Relaxed structures from a DFT study of gaseous SnH3(NMe2); name: (dimethylamido)trihydridotin

They can include metastable forms and fragments. An ion may have rearranged or come apart. Learned potentials proposed many of the starting structures.

The neutral form of SnH3(NMe2) (2 C, 9 H, 1 N and 1 Sn atoms, singlet), relaxed in ωB97X-D3(BJ):
13
pbc="F F F"
Sn -0.589 1.647 0.399
H -1.474 2.334 -0.882
H -1.639 1.268 1.701
H 0.67 2.657 0.943
C 1.238 -0.683 0.539
N 0.29 -0.017 -0.336
C -0.583 -0.956 -1.018
H 0.757 -1.283 1.341
H 1.878 -1.371 -0.045
H 1.902 0.054 1.019
H 0.014 -1.652 -1.637
H -1.196 -1.574 -0.328
H -1.269 -0.422 -1.695

The cation of SnH3(NMe2) (2 C, 9 H, 1 N and 1 Sn atoms, charge +1, doublet), relaxed in ωB97X-D3(BJ):
13
pbc="F F F"
Sn 0.756 0.72 -1.7
H -0.36 1.946 -2.012
H 2.286 1.198 -1.181
H 0.649 -0.655 -2.667
C 0.394 0.395 1.44
N -0.054 -0.065 0.151
C -1.091 -1.064 0.144
H 1.322 0.975 1.355
H -0.395 1.038 1.878
H 0.535 -0.459 2.125
H -1.544 -1.159 -0.852
H -0.639 -2.037 0.42
H -1.86 -0.833 0.9

The anion of SnH3(NMe2) (2 C, 9 H, 1 N and 1 Sn atoms, charge -1, doublet), relaxed in ωB97X-D3(BJ):
13
pbc="F F F"
Sn -1.097 1.017 1.11
H -1.961 1.856 -0.165
H -2.312 1.429 2.454
H 0.135 2.147 1.641
C 1.451 -0.534 0.225
N 0.312 0.105 -0.38
C -0.334 -0.783 -1.31
H 1.214 -1.499 0.739
H 2.236 -0.77 -0.531
H 1.908 0.133 0.977
H 0.335 -1.035 -2.166
H -0.651 -1.76 -0.865
H -1.238 -0.305 -1.728
